Relaxed point defects in Cd2Ta2O7 (Fd-3m)

Each is one defect in a periodic cell, named by the atoms that it adds and removes. Nearby atoms may have rearranged, and its site needn't be the most stable one. Unless it was free, the lattice is the bulk crystal's, which may come from another functional.

Cl in place of one O atom (Cd16ClO55Ta16, atomic moments summing to 0.6 μB), loosely relaxed in HSE06:
88
Lattice="0 10.3915 0 -10.3915 0 0 0 0 10.3915" pbc="T T T"
Ta -5.217 0.012 0.012
Ta -10.379 5.18 0.002
O -1.283 3.876 0.725
O -6.531 9.119 0.727
Cl -9.108 1.291 1.294
O -5.911 1.324 1.285
O -1.912 1.303 1.297
O -3.899 3.295 1.301
O -9.086 4.487 1.292
O -7.108 6.505 1.3
O -3.901 6.501 1.297
O -0.689 6.489 1.28
O -9.125 8.493 1.257
O -3.919 9.711 1.3
O -6.514 3.889 1.865
O -1.315 9.093 1.851
Ta -2.599 0.01 2.587
Ta -5.197 2.607 2.598
Ta -7.802 5.205 2.598
Cd -2.643 5.245 2.614
Cd -5.157 7.757 2.616
Ta -0.007 7.807 2.575
Cd -0.2 2.795 2.767
Cd -7.617 10.231 2.816
O -3.907 1.299 3.284
O -9.1 6.503 3.27
O -1.286 0.721 3.871
O -6.517 1.87 3.878
O -8.537 3.893 3.883
O -4.53 3.896 3.899
O -6.505 5.869 3.895
O -1.303 7.118 3.874
O -9.659 9.114 3.852
O -3.277 9.1 3.894
O -1.427 4.02 4.011
O -6.375 8.975 4.016
O -9.091 1.297 4.482
O -3.904 6.497 4.49
Ta -10.387 0.006 5.183
Ta -7.805 2.602 5.186
Ta -5.202 5.203 5.203
Cd -0.026 5.239 5.227
Cd -7.782 7.764 5.244
Ta -2.595 7.797 5.184
Cd -5.147 10.374 5.231
Cd -2.641 2.628 5.25
O -6.509 3.901 5.868
O -1.279 9.081 5.857
O -7.111 1.308 6.494
O -3.904 1.3 6.496
O -0.692 1.292 6.477
O -9.104 3.278 6.493
O -3.904 4.494 6.496
O -9.096 6.485 6.487
O -5.899 6.506 6.494
O -1.895 6.482 6.477
O -3.885 8.498 6.496
O -9.074 9.694 6.46
O -1.314 3.872 7.115
O -6.49 9.102 7.115
Cd -0.018 7.748 7.738
Ta -7.797 0.006 7.785
Cd -5.158 2.622 7.751
Ta -0.001 2.585 7.798
Cd -7.782 5.238 7.759
Ta -2.59 5.196 7.794
Ta -5.19 7.805 7.799
Cd -2.651 10.377 7.758
O -9.132 1.257 8.481
O -3.884 6.506 8.491
O -6.374 4.023 8.971
O -1.422 8.966 8.957
O -6.535 0.739 9.11
O -1.306 1.857 9.095
O -9.666 3.859 9.105
O -3.278 3.904 9.099
O -1.283 5.86 9.082
O -6.486 7.122 9.098
O -8.528 9.084 9.074
O -4.531 9.112 9.095
O -3.917 1.309 9.7
O -9.077 6.47 9.69
Cd -0.154 10.197 10.153
Cd -7.558 2.789 10.256
Ta -2.603 2.593 10.388
Cd -5.15 5.251 10.363
Ta -7.804 7.796 10.387
Cd -2.63 7.755 10.378

W in place of one Ta atom (Cd16O56Ta15W, charge -1), loosely relaxed in r2SCAN:
88
Lattice="0 10.3915 0 -10.3915 0 0 0 0 10.3915" pbc="T T T"
Cd -10.385 0.006 0.003
Ta -5.204 0.02 0.022
Cd -7.791 2.601 0
Ta -10.373 5.188 0.021
Cd -5.192 5.2 0.002
Cd -2.585 7.807 0.027
O -1.292 3.89 0.707
O -6.501 9.1 0.707
O -9.086 1.305 1.308
O -5.894 1.315 1.324
O -1.888 1.29 1.285
O -3.882 3.314 1.317
O -9.076 4.497 1.322
O -7.077 6.509 1.317
O -3.894 6.498 1.296
O -0.703 6.496 1.298
O -9.101 8.504 1.287
O -3.896 9.689 1.298
O -6.474 3.917 1.921
O -1.309 9.082 1.886
Ta -2.591 0.007 2.594
Ta -5.178 2.616 2.616
Cd -0.002 2.601 2.596
Ta -7.776 5.212 2.614
Cd -2.586 5.199 2.599
Ta -10.385 7.8 2.595
Cd -5.191 7.806 2.599
Cd -7.791 10.389 2.597
O -3.877 1.316 3.302
O -9.076 6.512 3.302
O -1.288 0.7 3.89
O -6.459 1.923 3.936
O -8.469 3.931 3.934
O -4.482 3.931 3.939
O -1.277 3.901 3.893
O -6.462 5.908 3.939
O -1.309 7.082 3.889
O -9.691 9.101 3.892
O -6.49 9.113 3.893
O -3.309 9.083 3.889
O -9.069 1.32 4.498
O -3.921 6.471 4.509
Ta -10.366 0.025 5.188
Cd -5.193 0.006 5.195
Ta -7.772 2.619 5.214
Cd -2.598 2.614 5.208
Cd -10.386 5.199 5.196
W -5.175 5.218 5.212
Cd -7.779 7.794 5.209
Ta -2.57 7.823 5.199
O -6.454 3.938 5.914
O -1.295 9.098 5.901
O -7.077 1.322 6.522
O -3.895 1.285 6.507
O -0.697 1.311 6.482
O -9.07 3.315 6.521
O -3.914 4.496 6.466
O -9.107 6.497 6.507
O -5.896 6.479 6.466
O -1.921 6.48 6.477
O -3.912 8.471 6.477
O -9.082 9.695 6.484
O -1.308 3.892 7.091
O -6.501 9.085 7.091
Ta -7.792 0.007 7.797
Cd -2.584 0.023 7.806
Ta -10.386 2.6 7.796
Cd -5.187 2.607 7.797
Cd -7.785 5.205 7.797
Ta -2.575 5.207 7.812
Cd -10.368 7.809 7.806
Ta -5.186 7.819 7.812
O -9.114 1.279 8.507
O -3.91 6.483 8.467
O -6.516 0.706 9.118
O -1.315 1.894 9.08
O -9.686 3.876 9.117
O -6.491 3.901 9.106
O -3.316 3.896 9.085
O -1.297 5.893 9.098
O -6.497 7.077 9.085
O -8.498 9.078 9.082
O -4.499 9.095 9.099
O -1.296 9.096 9.092
O -3.908 1.306 9.694
O -9.086 6.484 9.694
Ta -2.599 2.604 10.389
Ta -7.788 7.793 10.39

W in place of one Ta atom (Cd32O112Ta31W, charge +1), relaxed in r2SCAN:
176
Lattice="-10.3915 0 10.3915 0 10.3915 10.3915 -10.3915 10.3915 0" pbc="T T T"
Cd 0 0 -0.001
O -1.894 1.298 1.299
O -3.898 3.308 1.294
O -7.083 6.493 1.292
O -9.093 8.498 1.297
Ta -5.196 2.598 2.598
Cd -0.008 2.595 2.594
Ta -7.792 5.196 2.598
Cd -2.6 5.196 2.601
Cd -5.194 7.792 2.601
Cd -7.796 10.384 2.595
O -3.899 1.293 3.308
O -9.097 6.494 3.306
O -4.486 3.897 3.897
O -1.293 3.895 3.896
O -6.494 5.905 3.896
O -9.69 9.091 3.899
O -6.495 9.098 3.895
O -11.693 11.092 3.9
O -3.894 6.496 4.487
O -9.087 11.698 4.485
Ta -7.793 2.599 5.195
Cd -2.6 2.603 5.196
Ta -5.195 5.197 5.196
Ta -12.976 7.805 5.2
Cd -7.789 7.792 5.196
Ta -2.596 7.794 5.197
Ta -10.389 10.395 5.195
Ta -7.799 12.985 5.195
O -6.495 3.898 5.905
O -11.693 9.089 5.909
O -7.085 1.295 6.494
O -9.099 3.309 6.492
O -3.895 4.489 6.496
O -12.295 6.483 6.483
O -9.097 6.499 6.497
O -5.904 6.497 6.495
O -1.886 6.496 6.496
O -14.3 8.488 6.481
O -3.895 8.506 6.496
O -9.087 9.694 6.491
O -14.285 11.687 6.497
O -11.092 11.694 6.492
O -7.074 11.718 6.508
O -9.068 13.711 6.507
O -6.491 9.101 7.085
O -11.684 14.291 7.086
Cd -5.195 2.602 7.79
Ta -12.983 5.199 7.802
Cd -7.79 5.197 7.791
Ta -2.597 5.198 7.795
Ta -15.582 7.808 7.806
Cd -10.381 7.799 7.799
Ta -5.194 7.795 7.794
Cd -0.002 7.797 7.796
Cd -12.983 10.403 7.799
Ta -7.789 10.396 7.795
Cd -2.595 10.389 7.796
Ta -10.388 12.993 7.796
Cd -5.194 12.961 7.824
Cd -7.824 15.586 7.823
O -9.093 1.299 8.497
O -14.304 6.481 8.486
O -3.896 6.497 8.505
O -9.091 11.692 8.5
O -9.692 3.903 9.088
O -6.495 3.895 9.098
O -11.698 5.907 9.089
O -6.493 7.086 9.098
O -14.873 9.089 9.089
O -11.689 9.093 9.093
O -8.496 9.095 9.094
O -4.487 9.094 9.094
O -1.297 9.094 9.094
O -16.883 11.092 9.09
O -6.492 11.104 9.093
O -11.688 12.286 9.095
O -13.698 14.292 9.1
O -9.678 14.291 9.093
O -6.497 14.285 9.083
O -11.689 16.295 9.094
O -9.09 6.494 9.69
O -14.291 11.696 9.692
O -3.898 11.691 9.68
O -9.092 16.885 9.679
Cd -7.797 2.595 10.383
Ta -10.392 5.197 10.391
Cd -5.191 5.201 10.392
Cd -12.982 7.8 10.403
Ta -7.791 7.797 10.394
Cd -2.595 7.797 10.389
Ta -15.588 10.396 10.396
Cd -10.389 10.394 10.394
Ta -5.195 10.392 10.392
Ta -12.987 12.994 10.395
Cd -7.795 12.988 10.395
Ta -2.6 12.988 10.39
Ta -10.391 15.588 10.392
Cd -5.199 15.584 10.392
Ta -7.794 18.183 10.388
O -11.693 3.901 11.093
O -16.882 9.09 11.091
O -6.492 9.093 11.104
O -11.69 14.291 11.104
O -9.087 4.487 11.694
O -14.285 6.499 11.685
O -11.091 6.493 11.695
O -7.074 6.507 11.714
O -9.091 8.502 11.692
O -14.29 9.693 11.694
O -3.898 9.681 11.691
O -19.483 11.693 11.691
O -16.297 11.696 11.698
O -12.282 11.692 11.691
O -9.093 11.692 11.69
O -5.903 11.69 11.691
O -14.274 13.711 11.718
O -9.092 14.882 11.69
O -14.284 16.892 11.701
O -11.103 16.885 11.691
O -11.687 9.095 12.287
O -16.873 14.3 12.293
O -6.494 14.288 12.279
O -11.69 19.484 12.284
Ta -7.801 5.193 12.979
Ta -10.386 7.796 12.993
Cd -5.197 7.825 12.958
Ta -12.986 10.395 12.992
Cd -7.795 10.396 12.988
Ta -2.601 10.388 12.989
Ta -15.586 12.986 12.986
Cd -10.387 12.988 12.988
Cd -12.958 15.589 12.96
Ta -10.393 18.183 12.988
O -9.064 6.508 13.709
O -14.276 11.714 13.708
O -11.682 7.085 14.291
O -13.696 9.099 14.29
O -9.678 9.094 14.291
O -6.497 9.082 14.285
O -11.689 11.104 14.29
O -16.873 12.296 14.302
O -6.495 12.278 14.288
O -18.879 14.302 14.299
O -14.926 14.321 14.327
O -11.699 14.285 14.285
O -8.503 14.289 14.287
O -16.847 16.245 14.317
O -11.713 17.466 14.277
O -13.707 19.459 14.278
O -9.092 11.691 14.88
O -14.319 16.85 14.927
Cd -10.39 5.201 15.591
Cd -7.825 7.829 15.59
Cd -15.582 10.393 15.591
Ta -10.391 10.393 15.588
Cd -5.199 10.393 15.584
Cd -12.962 12.963 15.586
W -15.587 15.595 15.589
Cd -10.39 15.584 15.583
O -16.855 14.329 16.248
O -11.688 9.094 16.295
O -16.246 16.858 16.847
O -9.091 9.682 16.885
O -14.284 11.703 16.89
O -11.103 11.691 16.885
O -14.325 14.927 16.854
O -19.473 16.892 16.89
O -11.716 14.277 17.466
O -16.896 19.462 17.466
Ta -7.795 10.39 18.183
Ta -10.395 12.989 18.182
O -11.69 12.283 19.484
O -13.707 14.277 19.461
O -16.898 17.466 19.456
O -18.891 19.485 19.483

W in place of one Ta atom (Cd16O56Ta15W, charge +1), loosely relaxed in HSE06:
88
Lattice="0 10.3915 0 -10.3915 0 0 0 0 10.3915" pbc="T T T"
Ta -5.198 0.005 0.006
Cd 0.001 0.001 0.001
Ta -2.599 2.597 0.002
Cd -5.195 5.194 -0.001
Ta -0.003 5.196 -0.001
Cd -2.587 7.804 0.014
O -1.3 3.898 0.69
O -6.491 9.089 0.687
O -9.093 1.298 1.3
O -5.89 1.303 1.31
O -1.911 1.293 1.296
O -3.882 3.304 1.324
O -9.085 4.499 1.299
O -7.084 6.505 1.312
O -3.891 6.499 1.3
O -0.69 6.489 1.304
O -9.094 8.48 1.295
O -3.898 9.695 1.297
O -6.475 3.911 1.914
O -1.294 9.093 1.909
Ta -5.193 2.596 2.598
Cd -0.011 2.589 2.592
Ta -7.8 5.193 2.585
Cd -2.564 5.196 2.565
Ta -10.388 7.792 2.599
Cd -5.197 7.826 2.561
Cd -7.8 10.383 2.591
Ta -2.6 10.388 2.599
O -3.885 1.314 3.31
O -9.062 6.511 3.308
O -1.3 0.69 3.898
O -6.48 1.917 3.914
O -8.475 3.914 3.908
O -4.544 3.928 3.941
O -1.298 3.893 3.889
O -6.45 5.841 3.924
O -1.313 7.082 3.887
O -9.698 9.094 3.898
O -6.498 9.092 3.888
O -3.305 9.067 3.882
O -9.088 1.308 4.504
O -3.929 6.452 4.542
Ta -10.389 0.004 5.194
Cd -5.194 -0.001 5.194
Ta -7.798 2.598 5.194
Cd -2.57 2.569 5.195
Cd -10.39 5.196 5.195
W -5.196 5.205 5.197
Cd -7.828 7.833 5.199
Ta -2.586 7.8 5.2
O -6.464 3.942 5.847
O -1.301 9.085 5.888
O -5.847 6.464 6.445
O -7.087 1.326 6.51
O -3.893 1.299 6.502
O -0.695 1.297 6.493
O -9.078 3.31 6.504
O -3.94 4.543 6.457
O -9.093 6.501 6.501
O -1.919 6.476 6.481
O -3.911 8.472 6.477
O -9.09 9.7 6.489
O -1.329 3.878 7.08
O -6.509 9.074 7.076
Ta -7.792 0.003 7.79
Cd -2.587 0.014 7.801
Cd -5.196 2.567 7.825
Ta -0.002 2.6 7.79
Cd -7.827 5.194 7.822
Ta -2.596 5.194 7.802
Cd -10.38 7.804 7.801
Ta -5.193 7.808 7.803
O -9.096 1.298 8.48
O -3.924 6.472 8.468
O -6.492 0.69 9.092
O -1.296 1.91 9.095
O -9.704 3.904 9.086
O -6.501 3.892 9.09
O -3.31 3.881 9.074
O -1.314 5.891 9.09
O -6.513 7.085 9.062
O -8.481 9.098 9.093
O -4.5 9.087 9.086
O -1.297 9.096 9.092
O -3.901 1.299 9.701
O -9.098 6.495 9.699
Cd -7.801 2.591 10.383
Ta -7.795 7.792 10.386

W in place of one Ta atom (Cd16O56Ta15W, atomic moments summing to 0.9 μB), loosely relaxed in HSE06:
88
Lattice="0 10.3915 0 -10.3915 0 0 0 0 10.3915" pbc="T T T"
Ta -5.197 0.002 0.003
Cd 0 0.001 0
Cd -7.791 2.603 0.004
Ta -2.595 2.594 0.002
Ta -0.002 5.196 0
Cd -2.598 7.794 0.001
O -1.296 3.894 0.701
O -6.493 9.09 0.696
O -9.088 1.304 1.304
O -5.875 1.306 1.309
O -1.9 1.291 1.296
O -3.882 3.296 1.309
O -9.078 4.516 1.302
O -7.091 6.502 1.294
O -3.896 6.494 1.278
O -0.7 6.492 1.3
O -9.096 8.492 1.293
O -3.895 9.686 1.293
O -6.473 3.912 1.923
O -1.294 9.093 1.898
Cd -7.79 0.007 2.599
Cd -10.386 2.6 2.6
Ta -5.178 2.614 2.616
Ta -7.775 5.213 2.606
Cd -2.597 5.195 2.6
Ta -10.389 7.794 2.596
Cd -5.198 7.792 2.596
Ta -2.598 10.386 2.596
O -3.89 1.294 3.297
O -9.081 6.507 3.293
O -1.301 0.696 3.899
O -6.477 1.927 3.918
O -8.464 3.919 3.913
O -4.463 3.906 3.922
O -1.274 3.895 3.893
O -6.469 5.928 3.905
O -1.299 7.089 3.889
O -9.69 9.094 3.898
O -6.494 9.118 3.891
O -3.298 9.076 3.883
O -9.085 1.313 4.514
O -3.91 6.465 4.473
Ta -10.39 0.003 5.195
Cd -5.196 -0.001 5.194
Ta -7.781 2.616 5.208
Cd -2.608 2.608 5.198
W -5.195 5.203 5.197
Cd -0.001 5.196 5.195
Cd -7.786 7.79 5.197
Ta -2.605 7.78 5.184
O -6.478 3.926 5.914
O -1.307 9.081 5.878
O -7.094 1.315 6.508
O -3.898 1.272 6.498
O -0.7 1.297 6.495
O -9.091 3.304 6.501
O -3.919 4.463 6.478
O -9.12 6.497 6.497
O -5.932 6.486 6.465
O -1.928 6.472 6.478
O -3.917 8.462 6.47
O -9.09 9.694 6.491
O -1.311 3.883 7.096
O -6.504 9.094 7.09
Ta -7.794 0.005 7.795
Cd -2.598 -0.001 7.794
Cd -5.193 2.6 7.792
Ta -0.001 2.6 7.795
Cd -7.793 5.201 7.791
Ta -2.616 5.179 7.784
Ta -5.211 7.785 7.78
Cd -0.004 7.794 7.793
O -9.096 1.299 8.491
O -3.926 6.471 8.462
O -6.494 0.7 9.095
O -1.294 1.9 9.098
O -9.693 3.901 9.091
O -6.497 3.897 9.11
O -3.303 3.883 9.09
O -1.318 5.874 9.089
O -6.515 7.094 9.075
O -8.493 9.101 9.095
O -4.517 9.081 9.081
O -1.304 9.089 9.087
O -3.896 1.295 9.693
O -9.101 6.499 9.689
Cd -5.196 5.196 10.39
Ta -7.797 7.797 10.387

W in place of one Ta atom (Cd16O56Ta15W, charge -1), loosely relaxed in HSE06:
88
Lattice="0 10.3915 0 -10.3915 0 0 0 0 10.3915" pbc="T T T"
Cd -10.386 0.005 0.001
Ta -5.203 0.015 0.018
Cd -7.79 2.602 0.001
Ta -10.377 5.189 0.017
Cd -5.19 5.202 0.001
Cd -2.583 7.809 0.028
O -1.291 3.889 0.696
O -6.502 9.101 0.696
O -9.087 1.304 1.307
O -5.878 1.317 1.322
O -1.899 1.29 1.285
O -3.881 3.303 1.317
O -9.074 4.514 1.321
O -7.089 6.51 1.318
O -3.892 6.5 1.289
O -0.691 6.496 1.295
O -9.101 8.492 1.287
O -3.895 9.701 1.295
O -6.472 3.919 1.937
O -1.306 9.085 1.894
Ta -2.592 0.003 2.597
Ta -5.176 2.618 2.62
Cd -0.001 2.604 2.598
Ta -7.774 5.215 2.619
Cd -2.584 5.204 2.6
Ta -10.389 7.799 2.598
Cd -5.188 7.808 2.6
Cd -7.788 10.39 2.598
O -3.876 1.315 3.289
O -9.078 6.514 3.289
O -1.285 0.69 3.887
O -6.459 1.936 3.937
O -8.456 3.931 3.936
O -4.491 3.93 3.941
O -1.271 3.902 3.891
O -6.462 5.9 3.942
O -1.309 7.096 3.888
O -9.702 9.104 3.889
O -6.489 9.12 3.891
O -3.296 9.083 3.888
O -9.069 1.32 4.513
O -3.923 6.47 4.506
Ta -10.372 0.02 5.189
Cd -5.189 0.005 5.198
Ta -7.769 2.622 5.216
Cd -2.595 2.614 5.209
Cd -10.387 5.203 5.198
W -5.168 5.224 5.221
Cd -7.778 7.796 5.208
Ta -2.582 7.811 5.198
O -6.454 3.938 5.905
O -1.299 9.094 5.885
O -7.09 1.323 6.524
O -3.893 1.282 6.509
O -0.685 1.307 6.484
O -9.07 3.302 6.523
O -3.913 4.496 6.466
O -9.11 6.499 6.509
O -5.896 6.479 6.466
O -1.926 6.48 6.477
O -3.912 8.467 6.477
O -9.086 9.707 6.486
O -1.306 3.89 7.105
O -6.503 9.086 7.105
Ta -7.792 0.004 7.797
Cd -2.584 0.023 7.804
Ta -10.389 2.6 7.796
Cd -5.183 2.607 7.799
Cd -7.785 5.209 7.799
Ta -2.586 5.205 7.799
Cd -10.369 7.808 7.804
Ta -5.187 7.807 7.8
O -9.112 1.28 8.497
O -3.911 6.482 8.462
O -6.518 0.694 9.12
O -1.313 1.902 9.083
O -9.698 3.875 9.118
O -6.492 3.9 9.112
O -3.301 3.895 9.085
O -1.303 5.877 9.095
O -6.497 7.091 9.085
O -8.49 9.08 9.085
O -4.515 9.09 9.094
O -1.295 9.097 9.092
O -3.907 1.304 9.706
O -9.088 6.485 9.706
Ta -2.599 2.604 10.387
Ta -7.787 7.793 10.388

Ga in place of one Cd atom (Cd15GaO56Ta16, charge +1), loosely relaxed in r2SCAN:
88
Lattice="0 10.3915 0 -10.3915 0 0 0 0 10.3915" pbc="T T T"
Ta -2.513 2.557 0.022
Cd -5.193 5.216 0.012
Ta -7.837 7.88 0.018
Cd -2.49 7.915 0.121
O -1.269 3.929 0.688
O -6.472 9.13 0.689
O -9.23 1.16 1.005
O -5.889 1.335 1.176
O -9.067 4.505 1.178
O -3.867 3.266 1.266
O -7.135 6.531 1.271
O -3.885 6.514 1.309
O -0.717 6.526 1.315
O -3.883 9.683 1.335
O -9.037 8.515 1.45
O -1.88 1.369 1.464
O -6.493 3.909 1.837
O -1.352 9.052 1.985
Ta -5.189 2.598 2.537
Cd -0.043 2.579 2.502
Ta -7.806 5.21 2.54
Cd -7.828 10.349 2.507
Cd -2.602 5.208 2.597
Cd -5.183 7.806 2.599
Ta -0.004 7.804 2.643
Ta -2.596 0.009 2.651
O -3.975 1.265 3.317
O -9.142 6.423 3.31
O -6.572 1.842 3.764
O -8.562 3.824 3.764
O -4.526 3.88 3.86
O -1.315 3.884 3.874
O -6.529 5.873 3.867
O -1.315 7.055 3.948
O -6.514 9.085 3.876
O -1.384 0.665 4.042
O -9.727 9.017 4.026
O -3.343 9.089 3.962
O -9.156 1.241 4.441
O -3.927 6.478 4.506
Ta -7.82 2.579 5.056
Cd -0.024 5.239 5.126
Cd -5.162 10.388 5.124
Cd -2.633 2.606 5.172
Ta -5.221 5.18 5.178
Cd -7.795 7.768 5.173
Ta -2.616 7.778 5.217
Ta -0.02 10.372 5.269
O -6.551 3.854 5.813
O -1.323 9.05 6.007
O -7.131 1.271 6.405
O -9.123 3.255 6.411
O -3.901 1.285 6.48
O -3.948 4.443 6.49
O -1.95 6.442 6.52
O -9.111 6.491 6.475
O -5.946 6.453 6.494
O -3.93 8.443 6.541
O -0.704 1.251 6.618
O -9.122 9.683 6.602
O -1.365 3.838 7.108
O -6.539 9.034 7.118
Ta -7.697 0.036 7.737
Ta -10.36 2.692 7.742
Cd -2.537 0.046 7.803
Cd -5.163 2.628 7.759
Cd -7.772 5.23 7.758
Ta -2.653 5.18 7.811
Ta -5.206 7.742 7.818
Cd -10.346 7.857 7.8
O -9.021 1.368 8.548
O -4.071 6.316 8.526
O -6.322 0.706 8.969
O -9.689 4.065 8.97
O -3.234 3.76 9.062
O -6.471 3.925 9.057
O -1.418 5.969 9.13
O -6.621 7.155 9.072
O -4.415 8.967 9.149
O -1.014 9.378 9.212
O -1.019 1.817 9.292
O -8.576 9.37 9.283
O -3.697 1.164 9.685
O -9.221 6.689 9.675
Ga -10.098 0.285 9.877
Cd -7.761 2.638 10.354
Ta -0.023 5.273 10.36
Ta -5.125 10.373 10.365

Ga in place of one Cd atom (Cd15GaO56Ta16, charge -1), loosely relaxed in r2SCAN:
88
Lattice="0 10.3915 0 -10.3915 0 0 0 0 10.3915" pbc="T T T"
Ta -5.2 0.001 -0.001
Cd -7.774 2.617 0.032
Ta -10.388 5.191 0
O -1.296 3.895 0.713
O -6.501 9.099 0.71
O -5.873 1.31 1.297
O -1.963 1.315 1.316
O -3.905 3.337 1.301
O -9.085 4.521 1.303
O -7.057 6.492 1.301
O -3.89 6.5 1.294
O -0.711 6.492 1.292
O -9.085 8.436 1.302
O -3.907 9.679 1.3
O -9.01 1.38 1.375
O -6.497 3.897 1.912
O -1.331 9.064 1.96
Cd -7.784 0.024 2.607
Cd -10.372 2.605 2.601
Ta -5.185 2.601 2.605
Ta -7.787 5.21 2.605
Cd -2.588 5.195 2.587
Ta -10.39 7.791 2.594
Cd -5.194 7.805 2.586
Ta -2.601 10.39 2.598
O -3.91 1.296 3.342
O -9.089 6.495 3.336
O -1.301 0.714 3.896
O -6.5 1.905 3.894
O -8.491 3.907 3.902
O -4.481 3.9 3.902
O -1.295 3.892 3.889
O -6.489 5.915 3.903
O -1.298 7.053 3.901
O -9.677 9.102 3.884
O -6.497 9.097 3.89
O -3.338 9.09 3.906
O -9.094 1.309 4.518
O -3.9 6.488 4.479
Cd -5.191 0.003 5.187
Ta -7.791 2.605 5.201
Cd -2.588 2.588 5.199
Ta -5.195 5.194 5.198
Cd 0 5.199 5.187
Cd -7.799 7.8 5.195
Ta -2.6 7.787 5.181
Ta 0 10.39 5.193
O -6.492 3.902 5.909
O -1.297 9.083 5.862
O -7.063 1.302 6.487
O -3.896 1.293 6.5
O -0.719 1.294 6.492
O -9.089 3.33 6.494
O -3.902 4.477 6.491
O -9.096 6.493 6.497
O -5.91 6.49 6.491
O -1.904 6.49 6.492
O -3.891 8.484 6.497
O -9.089 9.672 6.484
O -1.304 3.897 7.05
O -6.487 9.088 7.05
Cd -5.194 2.593 7.799
Ta -0.002 2.597 7.79
Cd -7.801 5.192 7.798
Ta -2.599 5.185 7.787
Ta -5.199 7.789 7.787
Cd -0.024 7.781 7.774
Ta -7.787 10.388 7.785
Cd -2.607 10.366 7.78
O -9.094 1.293 8.433
O -3.891 6.497 8.485
O -1.378 9.008 8.999
O -6.499 0.718 9.091
O -1.313 1.951 9.081
O -9.674 3.886 9.098
O -6.495 3.896 9.095
O -3.336 3.905 9.092
O -1.298 5.862 9.085
O -6.483 7.06 9.092
O -8.443 9.082 9.079
O -4.523 9.091 9.089
O -3.901 1.3 9.676
O -9.089 6.486 9.671
Ga -10.36 0.016 10.364
Ta -2.602 2.6 10.39
Cd -5.19 5.202 10.384
Ta -7.791 7.789 10.386
Cd -2.602 7.789 10.366

Ga in place of one Cd atom (Cd15GaO56Ta16, charge +1), loosely relaxed in HSE06:
88
Lattice="0 10.3915 0 -10.3915 0 0 0 0 10.3915" pbc="T T T"
Ta -2.512 2.559 0.019
Cd -5.189 5.218 0.013
Ta -7.835 7.882 0.02
Cd -2.489 7.914 0.142
O -1.272 3.934 0.676
O -6.467 9.127 0.678
O -9.229 1.162 0.993
O -5.883 1.334 1.176
O -9.067 4.511 1.177
O -3.868 3.256 1.264
O -7.144 6.53 1.268
O -3.888 6.514 1.315
O -0.704 6.525 1.313
O -3.883 9.695 1.335
O -9.036 8.503 1.449
O -1.893 1.368 1.462
O -6.495 3.906 1.841
O -1.351 9.053 1.998
Ta -5.191 2.599 2.536
Cd -0.061 2.585 2.502
Ta -7.805 5.208 2.539
Cd -7.822 10.332 2.506
Cd -2.6 5.213 2.598
Cd -5.182 7.806 2.603
Ta -0.004 7.803 2.643
Ta -2.596 0.008 2.652
O -3.979 1.265 3.305
O -9.143 6.418 3.297
O -6.577 1.849 3.761
O -8.554 3.818 3.761
O -4.538 3.879 3.859
O -1.321 3.889 3.878
O -6.53 5.86 3.866
O -6.511 9.081 3.882
O -1.383 0.655 4.04
O -1.316 7.065 3.953
O -9.737 9.017 4.026
O -3.333 9.088 3.967
O -9.158 1.237 4.443
O -3.929 6.477 4.521
Ta -7.821 2.577 5.054
Cd -0.022 5.24 5.125
Cd -5.161 10.385 5.124
Cd -2.633 2.606 5.172
Ta -5.224 5.177 5.181
Cd -7.793 7.766 5.171
Ta -2.616 7.779 5.219
Ta -0.023 10.368 5.269
O -6.554 3.848 5.803
O -1.326 9.047 6.008
O -7.145 1.269 6.406
O -9.126 3.241 6.41
O -3.908 1.291 6.474
O -3.948 4.454 6.491
O -1.959 6.443 6.525
O -9.105 6.486 6.471
O -5.935 6.453 6.497
O -3.928 8.434 6.547
O -0.693 1.254 6.612
O -9.12 9.693 6.598
O -1.363 3.838 7.119
O -6.541 9.033 7.129
Ta -7.702 0.034 7.742
Ta -10.363 2.687 7.747
Cd -2.538 0.068 7.798
Cd -5.163 2.628 7.76
Cd -7.77 5.23 7.757
Ta -2.652 5.179 7.814
Ta -5.207 7.742 7.821
Cd -10.327 7.856 7.795
O -9.024 1.364 8.543
O -4.057 6.329 8.521
O -6.326 0.694 8.972
O -9.699 4.062 8.972
O -3.225 3.764 9.065
O -6.465 3.933 9.052
O -1.414 5.969 9.127
O -6.619 7.166 9.075
O -4.416 8.971 9.147
O -1.004 9.388 9.209
O -1.029 1.825 9.286
O -8.569 9.361 9.279
O -3.705 1.172 9.695
O -9.214 6.683 9.685
Ga -10.098 0.288 9.877
Cd -7.754 2.645 10.34
Ta -0.023 5.271 10.36
Ta -5.126 10.374 10.366
